Relaxed surfaces of MnPt (P4/mmm)

Miller indices refer to the conventional cell with roughly a = 2.8 Å, c = 3.7 Å. A slab's termination, or an adsorbate's site, needn't be the most stable one. Unless it was free, the lattice is the bulk crystal's, which may come from another functional.

A (101) slab (10 Mn and 10 Pt atoms), relaxed in r2SCAN:
20
Lattice="5.4268 0 0 2.4669 4.8337 0 0 0 23.242" pbc="T T F"
Mn 3.878 2.374 7.077
Mn 7.824 4.791 7.077
Pt 6.57 2.362 7.198
Pt 5.09 4.779 7.198
Mn 1.491 0.913 9.362
Pt 4.216 0.92 9.38
Pt 2.736 3.337 9.38
Mn 5.438 3.33 9.362
Mn 2.96 1.812 11.621
Pt 5.673 1.812 11.621
Pt 4.193 4.229 11.621
Mn 6.907 4.229 11.621
Mn 0.482 0.295 13.88
Pt 3.184 0.288 13.862
Pt 1.704 2.705 13.862
Mn 4.429 2.712 13.88
Pt 4.776 1.263 16.044
Pt 3.296 3.68 16.044
Mn 2.042 1.25 16.165
Mn 5.989 3.667 16.165

A (110) slab (6 Mn and 6 Pt atoms), relaxed in r2SCAN:
12
Lattice="3.6589 0 0 0 4.0078 0 0 0 24.2995" pbc="T T F"
Mn 0 0 7.056
Pt 1.829 2.004 7.24
Pt 1.829 0 9.143
Mn 0 2.004 9.132
Mn 0 0 11.145
Pt 1.829 2.004 11.147
Pt 1.829 0 13.152
Mn 0 2.004 13.154
Mn 0 0 15.168
Pt 1.829 2.004 15.156
Pt 1.829 0 17.059
Mn 0 2.004 17.244

A (112) slab (16 Mn and 16 Pt atoms, net moment 1.6 μB), relaxed in r2SCAN:
32
Lattice="5.4268 0 0 0 8.0156 0 0 0 25.0887" pbc="T T F"
Mn 0.127 0 7.228
Pt 2.853 0 7.372
Mn 3.987 2.09 8.432
Mn 3.987 5.925 8.432
Pt 1.265 2.007 8.56
Pt 1.265 6.009 8.56
Mn 2.498 4.008 9.79
Pt 5.218 4.008 9.804
Mn 2.426 0 9.866
Pt 5.108 0 9.852
Mn 0.98 2.004 11.196
Pt 3.694 2.016 11.189
Mn 0.98 6.012 11.196
Pt 3.694 6 11.189
Pt 2.216 4.008 12.527
Mn 4.937 4.008 12.521
Pt 2.225 0 12.561
Mn 4.931 0 12.567
Pt 0.747 1.992 13.9
Mn 3.461 2.004 13.893
Pt 0.747 6.024 13.9
Mn 3.461 6.011 13.893
Mn 2.015 4.008 15.223
Pt 4.76 4.008 15.236
Mn 1.943 0 15.299
Pt 4.65 0 15.285
Pt 3.176 2.001 16.528
Pt 3.176 6.015 16.528
Mn 0.454 1.918 16.656
Mn 0.454 6.098 16.656
Pt 1.588 4.008 17.717
Mn 4.314 4.008 17.861

A (102) slab (14 Mn and 14 Pt atoms), relaxed in r2SCAN:
28
Lattice="5.6679 0 0 0 6.7463 0 0 0 25.0391" pbc="T T F"
Mn 0 4.591 7.314
Pt 1.45 6.62 8.042
Pt 4.218 6.62 8.042
Mn 0 1.98 8.619
Mn 2.834 2.053 8.591
Pt 1.44 4.12 9.417
Pt 4.228 4.12 9.417
Mn 0 6.335 10.198
Mn 2.834 6.335 10.231
Pt 1.418 1.776 10.988
Pt 4.249 1.776 10.988
Mn 0 3.967 11.725
Mn 2.834 3.969 11.749
Pt 1.411 6.151 12.52
Pt 4.257 6.151 12.52
Mn 0 1.59 13.314
Mn 2.834 1.588 13.29
Pt 1.418 3.78 14.051
Pt 4.25 3.78 14.051
Mn 0 5.968 14.841
Mn 2.834 5.968 14.808
Pt 1.44 1.436 15.623
Pt 4.228 1.436 15.623
Mn 2.834 3.504 16.448
Mn 0 3.577 16.42
Pt 1.45 5.683 16.997
Pt 4.218 5.683 16.997
Mn 0 0.965 17.726
